Relaxed structures from a DFT study of an adlayer of SiF on Mo(111)

They can include metastable forms and reference structures, such as a clean host or a free molecule. Learned potentials proposed many of the starting structures, and made any amorphous part.

A slab (FMo84Si), relaxed in rev-vdW-DF2 with the first 42 atoms held:
86
Lattice="11.7814 0 0 -5.8907 10.203 0 0 0 27.5" pbc="T T F"
Mo 9.257 0.486 6
Mo 1.683 1.943 6
Mo 5.891 3.401 6
Mo -1.683 4.859 6
Mo 2.525 6.316 6
Mo 6.732 7.774 6
Mo -0.841 9.231 6
Mo 6.732 0.972 6.909
Mo -0.841 2.429 6.909
Mo 3.366 3.887 6.909
Mo 7.574 5.344 6.909
Mo 0 6.802 6.909
Mo 4.208 8.26 6.909
Mo -3.366 9.717 6.909
Mo 0 0 7.818
Mo 4.208 1.458 7.818
Mo 8.415 2.915 7.818
Mo 0.842 4.373 7.818
Mo 5.049 5.83 7.818
Mo -2.525 7.288 7.818
Mo 1.683 8.745 7.818
Mo 9.257 0.486 8.727
Mo 1.683 1.943 8.727
Mo 5.891 3.401 8.727
Mo -1.683 4.859 8.727
Mo 2.525 6.316 8.727
Mo 6.732 7.774 8.727
Mo -0.841 9.231 8.727
Mo 6.732 0.972 9.636
Mo -0.841 2.429 9.636
Mo 3.366 3.887 9.636
Mo 7.574 5.344 9.636
Mo 0 6.802 9.636
Mo 4.208 8.26 9.636
Mo -3.366 9.717 9.636
Mo 0 0 10.545
Mo 4.208 1.458 10.545
Mo 8.415 2.915 10.545
Mo 0.842 4.373 10.545
Mo 5.049 5.83 10.545
Mo -2.525 7.288 10.545
Mo 1.683 8.745 10.545
Mo -1.685 4.859 11.446
Mo 9.254 0.481 11.471
Mo 1.684 1.942 11.469
Mo 5.889 3.401 11.469
Mo 2.531 6.316 11.469
Mo 6.73 7.782 11.47
Mo -0.841 9.233 11.469
Mo 6.733 0.965 12.402
Mo -0.836 2.409 12.382
Mo 3.368 3.886 12.404
Mo 7.554 5.346 12.382
Mo 0.011 6.811 12.381
Mo 4.207 8.256 12.407
Mo -3.372 9.715 12.404
Mo 11.764 0.02 13.306
Mo 4.204 1.456 13.288
Mo 8.405 2.906 13.287
Mo 0.847 4.37 13.286
Mo 5.067 5.83 13.305
Mo -2.532 7.299 13.289
Mo 1.667 8.725 13.304
Mo -1.687 4.855 14.075
Mo 9.242 0.479 14.299
Mo 1.677 1.944 14.302
Mo 5.886 3.405 14.298
Mo 2.532 6.307 14.296
Mo 6.727 7.785 14.298
Mo -0.848 9.228 14.297
Mo 6.714 0.948 15.024
Mo 3.386 3.883 15.028
Mo 4.201 8.257 15.031
Mo -3.385 9.742 15.03
Mo -0.864 2.467 15.071
Mo 7.61 5.339 15.069
Mo -0.028 6.764 15.069
Mo 4.202 1.457 15.743
Mo 8.4 2.908 15.767
Mo 0.839 4.37 15.766
Mo 5.047 5.835 15.765
Mo -2.537 7.294 15.763
Mo 1.675 8.738 15.762
Mo 5.87 10.202 15.764
Si -1.687 4.857 16.64
F -1.708 4.86 18.285

A slab (FMo84Si), relaxed in rev-vdW-DF2 with the first 42 atoms held:
86
Lattice="11.7814 0 0 -5.8907 10.203 0 0 0 27.5" pbc="T T F"
Mo 9.257 0.486 6
Mo 1.683 1.943 6
Mo 5.891 3.401 6
Mo -1.683 4.859 6
Mo 2.525 6.316 6
Mo 6.732 7.774 6
Mo -0.841 9.231 6
Mo 6.732 0.972 6.909
Mo -0.841 2.429 6.909
Mo 3.366 3.887 6.909
Mo 7.574 5.344 6.909
Mo 0 6.802 6.909
Mo 4.208 8.26 6.909
Mo -3.366 9.717 6.909
Mo 0 0 7.818
Mo 4.208 1.458 7.818
Mo 8.415 2.915 7.818
Mo 0.842 4.373 7.818
Mo 5.049 5.83 7.818
Mo -2.525 7.288 7.818
Mo 1.683 8.745 7.818
Mo 9.257 0.486 8.727
Mo 1.683 1.943 8.727
Mo 5.891 3.401 8.727
Mo -1.683 4.859 8.727
Mo 2.525 6.316 8.727
Mo 6.732 7.774 8.727
Mo -0.841 9.231 8.727
Mo 6.732 0.972 9.636
Mo -0.841 2.429 9.636
Mo 3.366 3.887 9.636
Mo 7.574 5.344 9.636
Mo 0 6.802 9.636
Mo 4.208 8.26 9.636
Mo -3.366 9.717 9.636
Mo 0 0 10.545
Mo 4.208 1.458 10.545
Mo 8.415 2.915 10.545
Mo 0.842 4.373 10.545
Mo 5.049 5.83 10.545
Mo -2.525 7.288 10.545
Mo 1.683 8.745 10.545
Mo 9.253 0.484 11.44
Mo 1.688 1.945 11.469
Mo 5.892 3.407 11.471
Mo -1.681 4.859 11.47
Mo 2.525 6.311 11.469
Mo 6.734 7.775 11.47
Mo -0.847 9.232 11.469
Mo 6.718 0.97 12.388
Mo -0.837 2.429 12.392
Mo 3.364 3.883 12.406
Mo 7.57 5.341 12.406
Mo -0.002 6.793 12.395
Mo 4.211 8.244 12.389
Mo -3.365 9.716 12.407
Mo -0.001 0.002 13.282
Mo 4.22 1.458 13.3
Mo 8.415 2.919 13.282
Mo 0.829 4.364 13.305
Mo 5.039 5.846 13.299
Mo -2.525 7.285 13.294
Mo 1.666 8.729 13.274
Mo 9.242 0.468 14.103
Mo 1.694 1.932 14.292
Mo 5.894 3.415 14.297
Mo -1.703 4.851 14.298
Mo 2.507 6.326 14.288
Mo 6.736 7.784 14.295
Mo -0.831 9.228 14.289
Mo 6.749 0.965 15.044
Mo 3.364 3.889 15.024
Mo 7.56 5.366 15.034
Mo -0.004 6.797 15.027
Mo 4.192 8.276 15.045
Mo -3.348 9.717 15.033
Mo -0.84 2.425 15.055
Mo -2.523 7.287 15.745
Mo 4.213 1.471 15.755
Mo 8.404 2.875 15.775
Mo 0.843 4.384 15.764
Mo 5.039 5.841 15.754
Mo 1.64 8.706 15.819
Mo 5.847 10.2 15.779
Si 9.308 0.554 16.617
F 2.499 9.693 17.708

A slab (F3Mo84Si3), relaxed in rev-vdW-DF2 with the first 42 atoms held:
90
Lattice="11.7814 0 0 -5.8907 10.203 0 0 0 27.5" pbc="T T F"
Mo 9.257 0.486 6
Mo 1.683 1.943 6
Mo 5.891 3.401 6
Mo -1.683 4.859 6
Mo 2.525 6.316 6
Mo 6.732 7.774 6
Mo -0.841 9.231 6
Mo 6.732 0.972 6.909
Mo -0.841 2.429 6.909
Mo 3.366 3.887 6.909
Mo 7.574 5.344 6.909
Mo 0 6.802 6.909
Mo 4.208 8.26 6.909
Mo -3.366 9.717 6.909
Mo 0 0 7.818
Mo 4.208 1.458 7.818
Mo 8.415 2.915 7.818
Mo 0.842 4.373 7.818
Mo 5.049 5.83 7.818
Mo -2.525 7.288 7.818
Mo 1.683 8.745 7.818
Mo 9.257 0.486 8.727
Mo 1.683 1.943 8.727
Mo 5.891 3.401 8.727
Mo -1.683 4.859 8.727
Mo 2.525 6.316 8.727
Mo 6.732 7.774 8.727
Mo -0.841 9.231 8.727
Mo 6.732 0.972 9.636
Mo -0.841 2.429 9.636
Mo 3.366 3.887 9.636
Mo 7.574 5.344 9.636
Mo 0 6.802 9.636
Mo 4.208 8.26 9.636
Mo -3.366 9.717 9.636
Mo 0 0 10.545
Mo 4.208 1.458 10.545
Mo 8.415 2.915 10.545
Mo 0.842 4.373 10.545
Mo 5.049 5.83 10.545
Mo -2.525 7.288 10.545
Mo 1.683 8.745 10.545
Mo 9.256 0.483 11.455
Mo 1.688 1.94 11.476
Mo 5.887 3.404 11.456
Mo -1.681 4.86 11.455
Mo 2.527 6.318 11.478
Mo 6.732 7.778 11.475
Mo -0.846 9.227 11.474
Mo 6.721 0.954 12.375
Mo -0.821 2.428 12.377
Mo 3.347 3.89 12.387
Mo 7.562 5.357 12.376
Mo 0.016 6.812 12.383
Mo 4.215 8.239 12.387
Mo -3.368 9.714 12.399
Mo -0.002 0.019 13.313
Mo 4.22 1.443 13.313
Mo 8.412 2.916 13.296
Mo 0.861 4.352 13.315
Mo 5.054 5.86 13.32
Mo -2.547 7.279 13.312
Mo 1.651 8.738 13.315
Mo 9.255 0.481 14.082
Mo 5.883 3.396 14.084
Mo -1.682 4.859 14.082
Mo 1.697 1.941 14.289
Mo 2.524 6.319 14.29
Mo 6.727 7.789 14.295
Mo -0.861 9.222 14.284
Mo -3.369 9.718 15.037
Mo 6.734 0.969 15.146
Mo 3.439 3.873 15.073
Mo -0.049 6.737 15.068
Mo 4.17 8.337 15.079
Mo -0.849 2.438 15.153
Mo 7.57 5.337 15.159
Mo 0.004 0.004 15.801
Mo 4.189 1.437 15.807
Mo 8.408 2.916 15.817
Mo 0.85 4.386 15.797
Mo 5.031 5.835 15.795
Mo -2.537 7.304 15.802
Mo 1.664 8.734 15.796
Si 9.201 0.505 16.647
Si 5.944 3.454 16.646
Si -1.685 4.782 16.647
F 9.327 0.47 18.279
F 5.778 3.265 18.265
F -1.723 5.006 18.269

A slab (F3Mo84Si3), relaxed in rev-vdW-DF2 with the first 42 atoms held:
90
Lattice="11.7814 0 0 -5.8907 10.203 0 0 0 27.5" pbc="T T F"
Mo 9.257 0.486 6
Mo 1.683 1.943 6
Mo 5.891 3.401 6
Mo -1.683 4.859 6
Mo 2.525 6.316 6
Mo 6.732 7.774 6
Mo -0.841 9.231 6
Mo 6.732 0.972 6.909
Mo -0.841 2.429 6.909
Mo 3.366 3.887 6.909
Mo 7.574 5.344 6.909
Mo 0 6.802 6.909
Mo 4.208 8.26 6.909
Mo -3.366 9.717 6.909
Mo 0 0 7.818
Mo 4.208 1.458 7.818
Mo 8.415 2.915 7.818
Mo 0.842 4.373 7.818
Mo 5.049 5.83 7.818
Mo -2.525 7.288 7.818
Mo 1.683 8.745 7.818
Mo 9.257 0.486 8.727
Mo 1.683 1.943 8.727
Mo 5.891 3.401 8.727
Mo -1.683 4.859 8.727
Mo 2.525 6.316 8.727
Mo 6.732 7.774 8.727
Mo -0.841 9.231 8.727
Mo 6.732 0.972 9.636
Mo -0.841 2.429 9.636
Mo 3.366 3.887 9.636
Mo 7.574 5.344 9.636
Mo 0 6.802 9.636
Mo 4.208 8.26 9.636
Mo -3.366 9.717 9.636
Mo 0 0 10.545
Mo 4.208 1.458 10.545
Mo 8.415 2.915 10.545
Mo 0.842 4.373 10.545
Mo 5.049 5.83 10.545
Mo -2.525 7.288 10.545
Mo 1.683 8.745 10.545
Mo 9.257 0.487 11.447
Mo 6.729 7.771 11.449
Mo 1.686 1.944 11.456
Mo 5.901 3.399 11.478
Mo -1.681 4.865 11.478
Mo 2.518 6.312 11.472
Mo -0.845 9.231 11.476
Mo 6.719 0.973 12.393
Mo -0.858 2.435 12.381
Mo 3.378 3.892 12.378
Mo 7.577 5.333 12.396
Mo -0.005 6.798 12.401
Mo 4.2 8.244 12.378
Mo -3.355 9.704 12.384
Mo 4.222 1.449 13.314
Mo 8.431 2.935 13.314
Mo 0.831 4.372 13.315
Mo 5.019 5.809 13.296
Mo -2.532 7.309 13.316
Mo 1.682 8.729 13.285
Mo 5.889 10.202 13.288
Mo 9.245 0.476 14.103
Mo 1.676 1.936 14.077
Mo 6.716 7.757 14.114
Mo 5.896 3.423 14.282
Mo -1.69 4.871 14.29
Mo 2.52 6.323 14.264
Mo -0.812 9.217 14.287
Mo 6.786 0.961 15.047
Mo 0.01 6.82 15.041
Mo -0.818 2.451 15.139
Mo 3.342 3.857 15.074
Mo 7.547 5.39 15.056
Mo 4.194 8.244 15.058
Mo -3.348 9.755 15.137
Mo 4.222 1.489 15.79
Mo 8.412 2.871 15.806
Mo 0.846 4.391 15.797
Mo 5.007 5.798 15.844
Mo -2.588 7.286 15.813
Mo 1.665 8.71 15.838
Mo 5.866 10.184 15.851
Si 9.356 0.549 16.631
Si 1.677 1.898 16.638
Si 6.764 7.902 16.636
F 5.826 6.8 17.685
F 2.527 9.677 17.698
F 1.659 2.003 18.275

A slab (F3Mo84Si3), relaxed in rev-vdW-DF2 with the first 42 atoms held:
90
Lattice="11.7814 0 0 -5.8907 10.203 0 0 0 27.5" pbc="T T F"
Mo 9.257 0.486 6
Mo 1.683 1.943 6
Mo 5.891 3.401 6
Mo -1.683 4.859 6
Mo 2.525 6.316 6
Mo 6.732 7.774 6
Mo -0.841 9.231 6
Mo 6.732 0.972 6.909
Mo -0.841 2.429 6.909
Mo 3.366 3.887 6.909
Mo 7.574 5.344 6.909
Mo 0 6.802 6.909
Mo 4.208 8.26 6.909
Mo -3.366 9.717 6.909
Mo 0 0 7.818
Mo 4.208 1.458 7.818
Mo 8.415 2.915 7.818
Mo 0.842 4.373 7.818
Mo 5.049 5.83 7.818
Mo -2.525 7.288 7.818
Mo 1.683 8.745 7.818
Mo 9.257 0.486 8.727
Mo 1.683 1.943 8.727
Mo 5.891 3.401 8.727
Mo -1.683 4.859 8.727
Mo 2.525 6.316 8.727
Mo 6.732 7.774 8.727
Mo -0.841 9.231 8.727
Mo 6.732 0.972 9.636
Mo -0.841 2.429 9.636
Mo 3.366 3.887 9.636
Mo 7.574 5.344 9.636
Mo 0 6.802 9.636
Mo 4.208 8.26 9.636
Mo -3.366 9.717 9.636
Mo 0 0 10.545
Mo 4.208 1.458 10.545
Mo 8.415 2.915 10.545
Mo 0.842 4.373 10.545
Mo 5.049 5.83 10.545
Mo -2.525 7.288 10.545
Mo 1.683 8.745 10.545
Mo 6.729 7.783 11.448
Mo 9.249 0.486 11.456
Mo 1.694 1.944 11.477
Mo 5.887 3.404 11.481
Mo -1.684 4.857 11.451
Mo 2.528 6.307 11.475
Mo -0.84 9.231 11.475
Mo 6.715 0.97 12.386
Mo -0.828 2.426 12.369
Mo 3.371 3.881 12.412
Mo 7.555 5.345 12.378
Mo 0.018 6.81 12.382
Mo 4.204 8.246 12.37
Mo -3.36 9.728 12.39
Mo -0.009 0.033 13.3
Mo 4.219 1.442 13.324
Mo 8.404 2.928 13.308
Mo 0.837 4.344 13.311
Mo 5.055 5.845 13.322
Mo -2.531 7.288 13.286
Mo 1.678 8.716 13.314
Mo 9.263 0.481 14.084
Mo -1.683 4.862 14.073
Mo 6.715 7.804 14.108
Mo 1.689 1.925 14.292
Mo 5.868 3.406 14.294
Mo 2.533 6.299 14.281
Mo -0.844 9.219 14.276
Mo 3.374 3.868 15.044
Mo 6.76 0.937 15.077
Mo 7.586 5.371 15.127
Mo -0.026 6.735 15.067
Mo 4.203 8.308 15.12
Mo -3.37 9.717 15.057
Mo -0.887 2.434 15.159
Mo 4.214 1.452 15.784
Mo 8.415 2.917 15.81
Mo 0.845 4.372 15.797
Mo 5.058 5.895 15.825
Mo -2.565 7.298 15.813
Mo 1.682 8.72 15.79
Mo 11.742 0.032 15.875
Si -1.69 4.849 16.635
Si 6.787 7.71 16.631
Si 9.229 0.495 16.661
F 6.374 8.964 17.768
F 9.156 0.471 18.299
F -1.7 4.927 18.272

A slab (F3Mo84Si3), relaxed in rev-vdW-DF2 with the first 42 atoms held:
90
Lattice="11.7814 0 0 -5.8907 10.203 0 0 0 27.5" pbc="T T F"
Mo 9.257 0.486 6
Mo 1.683 1.943 6
Mo 5.891 3.401 6
Mo -1.683 4.859 6
Mo 2.525 6.316 6
Mo 6.732 7.774 6
Mo -0.841 9.231 6
Mo 6.732 0.972 6.909
Mo -0.841 2.429 6.909
Mo 3.366 3.887 6.909
Mo 7.574 5.344 6.909
Mo 0 6.802 6.909
Mo 4.208 8.26 6.909
Mo -3.366 9.717 6.909
Mo 0 0 7.818
Mo 4.208 1.458 7.818
Mo 8.415 2.915 7.818
Mo 0.842 4.373 7.818
Mo 5.049 5.83 7.818
Mo -2.525 7.288 7.818
Mo 1.683 8.745 7.818
Mo 9.257 0.486 8.727
Mo 1.683 1.943 8.727
Mo 5.891 3.401 8.727
Mo -1.683 4.859 8.727
Mo 2.525 6.316 8.727
Mo 6.732 7.774 8.727
Mo -0.841 9.231 8.727
Mo 6.732 0.972 9.636
Mo -0.841 2.429 9.636
Mo 3.366 3.887 9.636
Mo 7.574 5.344 9.636
Mo 0 6.802 9.636
Mo 4.208 8.26 9.636
Mo -3.366 9.717 9.636
Mo 0 0 10.545
Mo 4.208 1.458 10.545
Mo 8.415 2.915 10.545
Mo 0.842 4.373 10.545
Mo 5.049 5.83 10.545
Mo -2.525 7.288 10.545
Mo 1.683 8.745 10.545
Mo 5.887 3.408 11.449
Mo 9.253 0.481 11.456
Mo 1.688 1.939 11.475
Mo -1.683 4.856 11.455
Mo 2.526 6.313 11.479
Mo 6.734 7.783 11.475
Mo -0.841 9.23 11.476
Mo 6.718 0.968 12.381
Mo -0.821 2.424 12.375
Mo 3.354 3.889 12.391
Mo 7.56 5.356 12.376
Mo 0.015 6.811 12.384
Mo 4.213 8.24 12.382
Mo -3.366 9.715 12.406
Mo -0.009 0.015 13.315
Mo 4.229 1.45 13.304
Mo 8.408 2.909 13.29
Mo 0.853 4.348 13.315
Mo 5.053 5.865 13.309
Mo -2.538 7.286 13.3
Mo 1.662 8.727 13.321
Mo 9.253 0.487 14.077
Mo 5.877 3.427 14.113
Mo -1.687 4.847 14.083
Mo 1.7 1.925 14.287
Mo 2.546 6.305 14.288
Mo 6.717 7.773 14.284
Mo -0.865 9.225 14.286
Mo -3.37 9.716 15.035
Mo 6.746 0.93 15.126
Mo 3.415 3.881 15.054
Mo 7.59 5.351 15.104
Mo -0.049 6.731 15.065
Mo 4.188 8.3 15.09
Mo -0.857 2.434 15.162
Mo 11.78 0 15.801
Mo 4.225 1.501 15.809
Mo 8.372 2.911 15.838
Mo 0.842 4.369 15.795
Mo -2.537 7.292 15.781
Mo 1.674 8.712 15.796
Mo 5.026 5.875 15.856
Si 9.238 0.492 16.638
Si 5.954 3.291 16.639
Si -1.704 4.789 16.651
F 5.473 4.659 17.686
F 9.258 0.459 18.277
F -1.724 4.978 18.278

A slab (F7Mo84Si7), relaxed in rev-vdW-DF2 with the first 42 atoms held:
98
Lattice="11.7814 0 0 -5.8907 10.203 0 0 0 27.5" pbc="T T F"
Mo 9.257 0.486 6
Mo 1.683 1.943 6
Mo 5.891 3.401 6
Mo -1.683 4.859 6
Mo 2.525 6.316 6
Mo 6.732 7.774 6
Mo -0.841 9.231 6
Mo 6.732 0.972 6.909
Mo -0.841 2.429 6.909
Mo 3.366 3.887 6.909
Mo 7.574 5.344 6.909
Mo 0 6.802 6.909
Mo 4.208 8.26 6.909
Mo -3.366 9.717 6.909
Mo 0 0 7.818
Mo 4.208 1.458 7.818
Mo 8.415 2.915 7.818
Mo 0.842 4.373 7.818
Mo 5.049 5.83 7.818
Mo -2.525 7.288 7.818
Mo 1.683 8.745 7.818
Mo 9.257 0.486 8.727
Mo 1.683 1.943 8.727
Mo 5.891 3.401 8.727
Mo -1.683 4.859 8.727
Mo 2.525 6.316 8.727
Mo 6.732 7.774 8.727
Mo -0.841 9.231 8.727
Mo 6.732 0.972 9.636
Mo -0.841 2.429 9.636
Mo 3.366 3.887 9.636
Mo 7.574 5.344 9.636
Mo 0 6.802 9.636
Mo 4.208 8.26 9.636
Mo -3.366 9.717 9.636
Mo 0 0 10.545
Mo 4.208 1.458 10.545
Mo 8.415 2.915 10.545
Mo 0.842 4.373 10.545
Mo 5.049 5.83 10.545
Mo -2.525 7.288 10.545
Mo 1.683 8.745 10.545
Mo 9.258 0.485 11.483
Mo 1.684 1.942 11.484
Mo 5.892 3.4 11.484
Mo -1.682 4.857 11.484
Mo 2.526 6.315 11.483
Mo 6.733 7.773 11.483
Mo -0.84 9.23 11.483
Mo 6.73 0.969 12.369
Mo -0.843 2.427 12.369
Mo 3.364 3.884 12.369
Mo 7.572 5.342 12.369
Mo -0.002 6.8 12.369
Mo 4.206 8.257 12.369
Mo -3.368 9.715 12.369
Mo 4.207 1.456 13.334
Mo 8.415 2.914 13.333
Mo 0.841 4.372 13.333
Mo 5.048 5.829 13.332
Mo -2.525 7.286 13.333
Mo 1.683 8.744 13.333
Mo 5.89 10.202 13.333
Mo 9.252 0.485 14.088
Mo 1.678 1.942 14.088
Mo 5.886 3.399 14.088
Mo -1.689 4.857 14.088
Mo 2.519 6.315 14.087
Mo 6.727 7.772 14.087
Mo -0.847 9.23 14.088
Mo 6.736 0.972 15.241
Mo -0.837 2.43 15.242
Mo 3.371 3.887 15.243
Mo 7.579 5.344 15.242
Mo 0.004 6.803 15.243
Mo 4.213 8.261 15.243
Mo -3.362 9.718 15.24
Mo 11.777 0.003 15.874
Mo 4.203 1.46 15.877
Mo 8.41 2.917 15.876
Mo 0.836 4.375 15.872
Mo 5.044 5.832 15.872
Mo -2.53 7.291 15.873
Mo 1.678 8.749 15.873
Si 9.263 0.501 16.678
Si 1.685 1.966 16.678
Si 5.892 3.425 16.678
Si -1.677 4.879 16.678
Si 2.529 6.334 16.677
Si 6.734 7.79 16.678
Si -0.833 9.244 16.678
F 9.241 0.471 18.302
F 1.674 1.916 18.302
F 5.883 3.37 18.302
F -1.7 4.834 18.302
F 2.51 6.295 18.301
F 6.725 7.754 18.302
F -0.864 9.218 18.302

A slab (F7Mo84Si7), relaxed in rev-vdW-DF2 with the first 42 atoms held:
98
Lattice="11.7814 0 0 -5.8907 10.203 0 0 0 27.5" pbc="T T F"
Mo 9.257 0.486 6
Mo 1.683 1.943 6
Mo 5.891 3.401 6
Mo -1.683 4.859 6
Mo 2.525 6.316 6
Mo 6.732 7.774 6
Mo -0.841 9.231 6
Mo 6.732 0.972 6.909
Mo -0.841 2.429 6.909
Mo 3.366 3.887 6.909
Mo 7.574 5.344 6.909
Mo 0 6.802 6.909
Mo 4.208 8.26 6.909
Mo -3.366 9.717 6.909
Mo 0 0 7.818
Mo 4.208 1.458 7.818
Mo 8.415 2.915 7.818
Mo 0.842 4.373 7.818
Mo 5.049 5.83 7.818
Mo -2.525 7.288 7.818
Mo 1.683 8.745 7.818
Mo 9.257 0.486 8.727
Mo 1.683 1.943 8.727
Mo 5.891 3.401 8.727
Mo -1.683 4.859 8.727
Mo 2.525 6.316 8.727
Mo 6.732 7.774 8.727
Mo -0.841 9.231 8.727
Mo 6.732 0.972 9.636
Mo -0.841 2.429 9.636
Mo 3.366 3.887 9.636
Mo 7.574 5.344 9.636
Mo 0 6.802 9.636
Mo 4.208 8.26 9.636
Mo -3.366 9.717 9.636
Mo 0 0 10.545
Mo 4.208 1.458 10.545
Mo 8.415 2.915 10.545
Mo 0.842 4.373 10.545
Mo 5.049 5.83 10.545
Mo -2.525 7.288 10.545
Mo 1.683 8.745 10.545
Mo 9.257 0.487 11.464
Mo 1.68 1.942 11.478
Mo 5.892 3.4 11.469
Mo -1.676 4.862 11.469
Mo 2.528 6.316 11.476
Mo 6.736 7.769 11.466
Mo -0.847 9.232 11.479
Mo 6.729 0.97 12.372
Mo -0.845 2.429 12.375
Mo 3.371 3.88 12.365
Mo 7.573 5.341 12.374
Mo -0.003 6.796 12.373
Mo 4.206 8.264 12.37
Mo -3.371 9.713 12.393
Mo 4.184 1.454 13.332
Mo 8.419 2.921 13.301
Mo 0.849 4.383 13.332
Mo 5.042 5.819 13.323
Mo -2.524 7.299 13.33
Mo 1.672 8.736 13.311
Mo -5.878 10.197 13.315
Mo 9.238 0.489 14.109
Mo 1.684 1.958 14.109
Mo 5.879 3.396 14.112
Mo -1.666 4.854 14.111
Mo 2.528 6.316 14.109
Mo 6.717 7.772 14.103
Mo -0.836 9.234 14.116
Mo 6.737 0.973 15.115
Mo 7.56 5.338 15.149
Mo 4.162 8.241 15.135
Mo -0.822 2.443 15.16
Mo 3.35 3.941 15.203
Mo 0.057 6.821 15.215
Mo -3.335 9.754 15.361
Mo 5.839 10.197 15.837
Mo 4.199 1.463 15.916
Mo 8.409 2.924 15.857
Mo 5.043 5.786 15.934
Mo -2.534 7.251 15.851
Mo 1.704 8.738 15.924
Mo 0.856 4.414 15.951
Si 6.806 7.904 16.615
Si 9.349 0.61 16.66
Si 1.674 1.8 16.675
Si 5.974 3.435 16.654
Si -1.817 4.914 16.655
Si 2.508 6.313 16.72
Si -0.992 9.158 16.689
F 5.149 2.475 17.818
F -0.581 4.581 17.812
F 6.035 7.005 17.83
F 2.558 9.85 17.78
F 1.572 2.231 18.244
F 2.627 6.375 18.344
F -0.554 9.25 18.254

A slab (F7Mo84Si7), relaxed in rev-vdW-DF2 with the first 42 atoms held:
98
Lattice="11.7814 0 0 -5.8907 10.203 0 0 0 27.5" pbc="T T F"
Mo 9.257 0.486 6
Mo 1.683 1.943 6
Mo 5.891 3.401 6
Mo -1.683 4.859 6
Mo 2.525 6.316 6
Mo 6.732 7.774 6
Mo -0.841 9.231 6
Mo 6.732 0.972 6.909
Mo -0.841 2.429 6.909
Mo 3.366 3.887 6.909
Mo 7.574 5.344 6.909
Mo 0 6.802 6.909
Mo 4.208 8.26 6.909
Mo -3.366 9.717 6.909
Mo 0 0 7.818
Mo 4.208 1.458 7.818
Mo 8.415 2.915 7.818
Mo 0.842 4.373 7.818
Mo 5.049 5.83 7.818
Mo -2.525 7.288 7.818
Mo 1.683 8.745 7.818
Mo 9.257 0.486 8.727
Mo 1.683 1.943 8.727
Mo 5.891 3.401 8.727
Mo -1.683 4.859 8.727
Mo 2.525 6.316 8.727
Mo 6.732 7.774 8.727
Mo -0.841 9.231 8.727
Mo 6.732 0.972 9.636
Mo -0.841 2.429 9.636
Mo 3.366 3.887 9.636
Mo 7.574 5.344 9.636
Mo 0 6.802 9.636
Mo 4.208 8.26 9.636
Mo -3.366 9.717 9.636
Mo 0 0 10.545
Mo 4.208 1.458 10.545
Mo 8.415 2.915 10.545
Mo 0.842 4.373 10.545
Mo 5.049 5.83 10.545
Mo -2.525 7.288 10.545
Mo 1.683 8.745 10.545
Mo 9.258 0.478 11.476
Mo 1.685 1.946 11.478
Mo 5.894 3.404 11.468
Mo -1.681 4.855 11.476
Mo 2.519 6.315 11.463
Mo 6.736 7.772 11.465
Mo -0.842 9.237 11.468
Mo 6.723 0.974 12.367
Mo -0.847 2.426 12.387
Mo 3.367 3.893 12.381
Mo 7.571 5.34 12.368
Mo -0.006 6.808 12.37
Mo 4.215 8.257 12.378
Mo -3.363 9.708 12.369
Mo -0.003 0.012 13.323
Mo 4.209 1.473 13.327
Mo 8.427 2.904 13.326
Mo 0.839 4.368 13.332
Mo 5.03 5.823 13.301
Mo -2.513 7.288 13.314
Mo 1.673 8.738 13.324
Mo 9.232 0.475 14.116
Mo 1.694 1.939 14.098
Mo 5.887 3.404 14.112
Mo -1.714 4.858 14.114
Mo 2.524 6.332 14.095
Mo 6.752 7.753 14.111
Mo -0.847 9.238 14.121
Mo 6.738 0.939 15.148
Mo 7.562 5.341 15.112
Mo -3.35 9.704 15.142
Mo -0.039 6.823 15.184
Mo 4.197 8.285 15.162
Mo -0.873 2.422 15.32
Mo 3.365 3.843 15.299
Mo 0.847 4.406 15.835
Mo 5.046 5.85 15.848
Mo 5.908 10.154 15.842
Mo 4.249 1.492 15.924
Mo 8.396 2.889 15.916
Mo -2.511 7.359 15.935
Mo 1.59 8.757 15.945
Si 2.562 6.202 16.622
Si 9.383 0.575 16.688
Si 1.595 2.029 16.667
Si 5.795 3.529 16.652
Si -1.533 4.795 16.667
Si 6.576 7.78 16.665
Si -0.84 9.19 16.689
F 6.976 3.204 17.838
F 2.208 7.35 17.831
F -3.95 7.483 17.801
F 4.61 0.174 17.851
F 9.066 0.215 18.247
F -1.947 5.054 18.221
F 1.749 1.804 18.271
